Relaxed surfaces of NiIrNb (Pnma)

Miller indices refer to the conventional cell with roughly a = 5.3 Å, b = 4.0 Å, c = 8.2 Å. A slab's termination, or an adsorbate's site, needn't be the most stable one. Unless it was free, the lattice is the bulk crystal's, which may come from another functional.

A (100) slab (8 Ir, 8 Nb and 8 Ni atoms), relaxed in r2SCAN:
24
Lattice="3.9341 0 0 0 8.1602 0 0 0 24.3129" pbc="T T F"
Ni 0.984 6.002 7.626
Nb 0.984 3.252 7.703
Ir 0.984 0.458 7.8
Ir 2.951 4.57 8.611
Nb 2.951 7.198 8.616
Ni 2.951 1.987 8.915
Ni 0.984 6.151 10.18
Nb 0.984 0.825 10.267
Ir 0.984 3.451 10.274
Nb 2.951 4.927 11.316
Ir 2.951 7.548 11.316
Ni 2.951 2.065 11.586
Ni 0.984 6.095 12.726
Ir 0.984 0.612 12.997
Nb 0.984 3.234 12.997
Ir 2.951 4.71 14.039
Nb 2.951 7.335 14.046
Ni 2.951 2.009 14.133
Ni 0.984 6.173 15.398
Nb 0.984 0.962 15.697
Ir 0.984 3.59 15.702
Ir 2.951 7.703 16.513
Nb 2.951 4.908 16.61
Ni 2.951 2.159 16.687

A (013) slab (20 Ir, 20 Nb and 20 Ni atoms), relaxed in r2SCAN:
60
Lattice="5.3593 0 0 0 14.3486 0 0 0 24.0298" pbc="T T F"
Nb 3.591 1.98 7.447
Nb 4.448 9.154 7.447
Ir 4.5 4.465 7.531
Ir 3.539 11.639 7.531
Ni 0.516 6.844 7.625
Ni 3.225 6.808 7.594
Ni 2.164 14.018 7.625
Ni 4.814 13.982 7.594
Ir 0.991 2.068 7.673
Nb 1.829 4.607 7.662
Ir 1.688 9.242 7.673
Nb 0.851 11.781 7.662
Nb 4.54 5.864 9.607
Nb 3.499 13.039 9.607
Ir 4.465 1.163 9.722
Ni 3.238 3.541 9.705
Ir 3.574 8.337 9.722
Ni 4.801 10.716 9.705
Ni 0.593 3.585 9.752
Ir 1.858 5.987 9.85
Ni 2.087 10.759 9.752
Ir 0.821 13.162 9.85
Nb 1.819 1.28 9.924
Nb 0.861 8.454 9.924
Nb 4.528 2.653 11.879
Nb 3.511 9.827 11.879
Ni 3.246 0.333 11.994
Ni 0.566 0.369 12.035
Ir 3.529 5.091 11.96
Ni 2.113 7.544 12.035
Ni 4.793 7.507 11.994
Ir 4.51 12.265 11.96
Ir 1.83 2.786 12.07
Ir 0.85 9.96 12.07
Nb 0.831 5.224 12.151
Nb 1.849 12.398 12.151
Nb 3.541 6.597 14.106
Nb 4.498 13.771 14.106
Ir 3.501 1.889 14.18
Ir 4.538 9.064 14.18
Ni 2.121 4.335 14.325
Ni 4.767 4.292 14.277
Ir 0.894 6.714 14.308
Ni 0.558 11.51 14.325
Ni 3.272 11.466 14.277
Ir 1.785 13.888 14.308
Nb 0.82 2.012 14.423
Nb 1.86 9.186 14.423
Ni 4.844 1.033 16.405
Ni 2.134 1.069 16.436
Nb 3.53 3.27 16.367
Ir 4.368 5.809 16.357
Ni 0.545 8.243 16.436
Ni 3.195 8.207 16.405
Nb 4.509 10.444 16.367
Ir 3.671 12.983 16.357
Ir 0.859 3.412 16.499
Ir 1.821 10.586 16.499
Nb 1.769 5.897 16.582
Nb 0.911 13.071 16.582

A (210) slab (20 Ir, 20 Nb and 20 Ni atoms), relaxed in r2SCAN:
60
Lattice="8.1602 0 0 0 9.52 0 0 0 23.9277" pbc="T T F"
Nb 0.894 4.411 7.444
Nb 3.186 9.171 7.444
Ni 1.982 1.952 7.558
Ir 3.463 4.293 7.566
Ni 2.098 6.712 7.558
Ir 0.617 9.053 7.566
Nb 7.322 1.773 7.668
Ir 4.652 1.859 7.707
Ni 6.184 4.174 7.723
Nb 4.918 6.533 7.668
Ir 7.588 6.619 7.707
Ni 6.056 8.934 7.723
Ir 0.539 2.935 9.581
Nb 3.151 2.878 9.635
Nb 0.929 7.638 9.635
Ir 3.541 7.695 9.581
Ni 2.119 0.438 9.669
Ni 1.961 5.198 9.669
Nb 4.968 0.385 9.823
Nb 7.272 5.145 9.823
Ir 7.556 0.357 9.915
Ni 6.103 2.761 9.855
Ir 4.684 5.117 9.915
Ni 6.137 7.521 9.855
Nb 0.845 1.422 11.849
Ir 3.454 1.374 11.84
Ir 0.626 6.134 11.84
Nb 3.235 6.182 11.849
Ni 2.078 3.741 11.893
Ni 2.002 8.501 11.893
Ni 6.158 1.254 12.035
Ni 6.082 6.014 12.035
Nb 4.925 3.573 12.079
Ir 7.534 3.62 12.088
Nb 7.315 8.333 12.079
Ir 4.706 8.38 12.088
Ir 3.476 4.637 14.013
Ir 0.604 9.397 14.013
Ni 2.023 2.233 14.072
Nb 0.888 4.609 14.104
Ni 2.057 6.993 14.072
Nb 3.192 9.369 14.104
Ir 4.619 2.059 14.347
Nb 7.231 2.116 14.293
Ni 6.199 4.556 14.258
Ir 7.621 6.819 14.347
Nb 5.009 6.876 14.293
Ni 6.041 9.316 14.258
Ni 2.104 0.82 16.205
Ir 0.572 3.135 16.221
Ni 1.976 5.58 16.205
Ir 3.508 7.895 16.221
Nb 3.242 3.222 16.26
Nb 0.838 7.982 16.26
Ir 7.543 0.701 16.362
Ni 6.062 3.043 16.37
Ir 4.697 5.461 16.362
Ni 6.178 7.803 16.37
Nb 4.974 0.583 16.484
Nb 7.266 5.343 16.484

A (101) slab (12 Ir, 12 Nb and 12 Ni atoms), relaxed in r2SCAN:
36
Lattice="3.9341 0 0 0 9.7627 0 0 0 27.4662" pbc="T T F"
Ir 0.984 7.853 7.56
Ni 2.951 0.127 7.812
Nb 2.951 3.656 8.064
Ir 0.984 2.064 8.188
Ni 0.984 5.425 8.719
Nb 2.951 7.076 8.922
Nb 0.984 9.485 9.435
Ni 2.951 1.437 9.967
Nb 0.984 3.158 10.439
Ir 2.951 4.905 10.408
Ni 0.984 6.94 10.861
Ir 2.951 8.77 11.091
Ir 0.984 0.965 11.889
Ni 2.951 2.839 12.176
Ir 0.984 4.858 12.549
Nb 2.951 6.614 12.553
Ni 0.984 8.344 13.111
Nb 2.951 0.285 13.503
Nb 0.984 2.657 13.963
Ni 2.951 4.361 14.355
Nb 0.984 6.09 14.914
Ir 2.951 7.847 14.917
Ni 0.984 0.103 15.29
Ir 2.951 1.977 15.577
Ir 0.984 3.935 16.376
Ni 2.951 5.765 16.605
Nb 2.951 9.547 17.027
Ir 0.984 7.8 17.058
Ni 0.984 1.505 17.499
Nb 2.951 3.22 18.032
Nb 0.984 5.629 18.544
Ni 2.951 7.28 18.747
Ir 2.951 0.878 19.278
Nb 0.984 9.048 19.402
Ni 0.984 2.815 19.654
Ir 2.951 4.851 19.906

A (012) slab (32 Ir, 32 Nb and 32 Ni atoms), relaxed in r2SCAN:
96
Lattice="5.3593 0 0 0 22.6712 0 0 0 26.1528" pbc="T T F"
Ni 2.224 21.715 7.627
Ni 4.787 21.713 7.603
Ir 3.539 19.479 7.952
Nb 0.838 19.683 8.037
Ir 3.545 8.02 8.072
Nb 0.831 8.402 8.059
Nb 4.504 5.705 8.279
Nb 4.469 17.089 8.286
Ir 1.72 17.203 8.515
Ir 1.672 5.926 8.557
Ni 0.539 3.541 8.886
Ni 3.208 3.528 8.862
Ni 0.528 14.886 8.881
Ni 3.223 14.86 8.864
Ir 4.483 1.186 9.215
Ir 4.52 12.554 9.242
Nb 1.823 1.355 9.307
Nb 1.847 12.726 9.354
Nb 3.543 10.074 9.581
Nb 3.532 21.391 9.699
Ir 0.917 10.259 9.803
Ir 0.863 21.565 9.83
Ni 4.848 7.778 10.278
Ni 2.1 7.875 10.277
Ni 2.107 19.145 10.258
Ni 4.814 19.096 10.255
Ir 3.575 5.416 10.692
Ir 3.581 16.759 10.689
Nb 0.851 5.596 10.887
Nb 0.858 16.924 10.855
Nb 4.546 2.984 10.992
Nb 4.542 14.309 11.011
Ir 1.864 3.149 11.238
Ir 1.865 14.48 11.249
Ni 3.231 0.749 11.584
Ni 0.592 0.809 11.63
Ni 3.213 12.062 11.573
Ni 0.582 12.132 11.653
Ir 4.467 9.737 12.036
Ir 4.529 21.057 12.121
Nb 1.835 9.907 12.275
Nb 1.848 21.224 12.268
Nb 3.506 7.309 12.51
Nb 3.509 18.645 12.525
Ir 0.848 7.504 12.664
Ir 0.86 18.817 12.67
Ni 2.116 5.106 13.089
Ni 4.787 5.066 13.076
Ni 2.107 16.447 13.077
Ni 4.796 16.407 13.064
Ir 3.539 2.696 13.483
Ir 3.528 14.008 13.489
Nb 0.829 2.868 13.628
Nb 0.826 14.204 13.643
Nb 4.528 0.288 13.885
Nb 4.515 11.606 13.878
Ir 1.849 0.456 14.032
Ir 1.788 11.775 14.116
Ni 3.262 9.38 14.5
Ni 3.272 20.704 14.523
Ni 0.533 9.451 14.58
Ni 0.551 20.763 14.568
Ir 4.544 7.032 14.904
Ir 4.544 18.364 14.915
Nb 1.862 7.203 15.142
Nb 1.866 18.528 15.161
Nb 3.538 4.589 15.298
Nb 3.53 15.916 15.266
Ir 0.901 4.753 15.464
Ir 0.896 16.096 15.46
Ni 2.134 2.417 15.898
Ni 4.786 2.368 15.895
Ni 4.779 13.637 15.876
Ni 2.168 13.734 15.874
Ir 3.597 11.253 16.349
Ir 3.542 22.619 16.323
Nb 0.852 0.121 16.454
Nb 0.863 11.439 16.572
Nb 4.527 8.786 16.798
Nb 4.503 20.157 16.846
Ir 1.841 8.959 16.911
Ir 1.803 20.326 16.938
Ni 3.208 6.627 17.271
Ni 0.543 6.652 17.289
Ni 0.528 17.985 17.291
Ni 3.219 17.971 17.267
Ir 4.399 4.309 17.638
Ir 4.352 15.586 17.596
Nb 1.789 4.424 17.867
Nb 1.824 15.807 17.874
Nb 3.518 1.829 18.116
Nb 3.511 13.11 18.094
Ir 0.865 13.492 18.081
Ir 0.86 2.033 18.201
Ni 4.903 22.469 18.526
Ni 2.108 22.471 18.55

A (011) slab (12 Ir, 12 Nb and 12 Ni atoms), relaxed in r2SCAN:
36
Lattice="5.3593 0 0 0 9.059 0 0 0 25.4392" pbc="T T F"
Ni 4.754 7.664 7.643
Ni 2.215 7.695 7.676
Nb 1.805 1.243 8.64
Ir 3.5 5.58 8.576
Nb 0.798 5.848 8.615
Ir 4.389 0.918 8.707
Nb 4.469 3.331 9.537
Ir 1.731 3.565 9.734
Nb 3.498 7.817 9.8
Ir 0.884 8.137 9.872
Ni 0.499 1.467 10.949
Ni 2.08 5.927 10.93
Ni 4.831 5.852 10.902
Ni 3.138 1.393 10.967
Ir 3.577 3.774 12.028
Nb 0.852 3.982 12.162
Ir 4.536 8.361 12.165
Nb 1.858 8.579 12.276
Nb 3.502 6.122 13.163
Nb 4.508 1.66 13.277
Ir 0.823 6.34 13.274
Ir 1.782 1.868 13.411
Ni 2.222 4.249 14.472
Ni 4.861 4.175 14.49
Ni 0.528 8.849 14.537
Ni 3.279 8.774 14.509
Ir 4.475 6.564 15.567
Nb 1.861 6.884 15.639
Ir 3.628 2.077 15.705
Nb 0.891 2.311 15.902
Ir 0.97 4.724 16.732
Nb 3.554 4.399 16.799
Nb 4.562 8.853 16.824
Ir 1.859 0.062 16.863
Ni 0.605 7.037 17.796
Ni 3.144 7.006 17.763

A (201) slab (20 Ir, 20 Nb and 20 Ni atoms), relaxed in r2SCAN:
60
Lattice="3.9341 0 0 0 17.1778 0 0 0 28.0757" pbc="T T F"
Ir 0.984 3.021 7.597
Nb 2.951 4.564 7.9
Nb 0.984 0.254 8.305
Ir 0.984 8.588 8.454
Ni 2.951 1.838 9.037
Ni 0.984 5.982 9.009
Ni 0.984 14.799 9.032
Ni 2.951 10.449 9.225
Nb 2.951 7.525 9.6
Ir 2.951 16.448 9.566
Nb 0.984 3.347 10.024
Ir 0.984 12.282 10.02
Nb 2.951 13.905 10.325
Ir 2.951 5.032 10.493
Nb 0.984 9.702 10.688
Ir 0.984 0.856 10.807
Ni 0.984 6.86 11.44
Ni 0.984 15.414 11.509
Ni 2.951 2.57 11.643
Ni 2.951 11.207 11.633
Ir 2.951 8.572 12.12
Nb 2.951 16.928 12.247
Ir 0.984 4.397 12.52
Nb 0.984 12.767 12.506
Nb 2.951 6.112 12.978
Ir 2.951 14.437 13.03
Nb 0.984 1.897 13.317
Ir 0.984 10.262 13.368
Ni 0.984 16.28 13.936
Ni 0.984 7.65 13.95
Ni 2.951 3.447 14.125
Ni 2.951 11.994 14.14
Ir 2.951 0.835 14.708
Nb 2.951 9.2 14.759
Ir 0.984 13.837 15.046
Nb 0.984 4.985 15.098
Ir 2.951 6.7 15.556
Nb 2.951 15.507 15.57
Nb 0.984 11.346 15.829
Ir 0.984 2.525 15.956
Ni 0.984 8.527 16.433
Ni 0.984 17.068 16.443
Ni 2.951 4.237 16.636
Ni 2.951 12.86 16.567
Ir 2.951 10.241 17.269
Nb 2.951 1.395 17.387
Ir 0.984 6.065 17.583
Nb 0.984 14.37 17.751
Nb 2.951 7.75 18.052
Ir 2.951 15.993 18.056
Nb 0.984 3.572 18.476
Ir 0.984 11.827 18.509
Ni 0.984 0.648 18.85
Ni 0.984 9.259 19.039
Ni 2.951 13.476 19.043
Ni 2.951 5.115 19.067
Ir 2.951 2.509 19.622
Nb 2.951 10.843 19.77
Nb 0.984 6.533 20.176
Ir 2.951 8.076 20.478
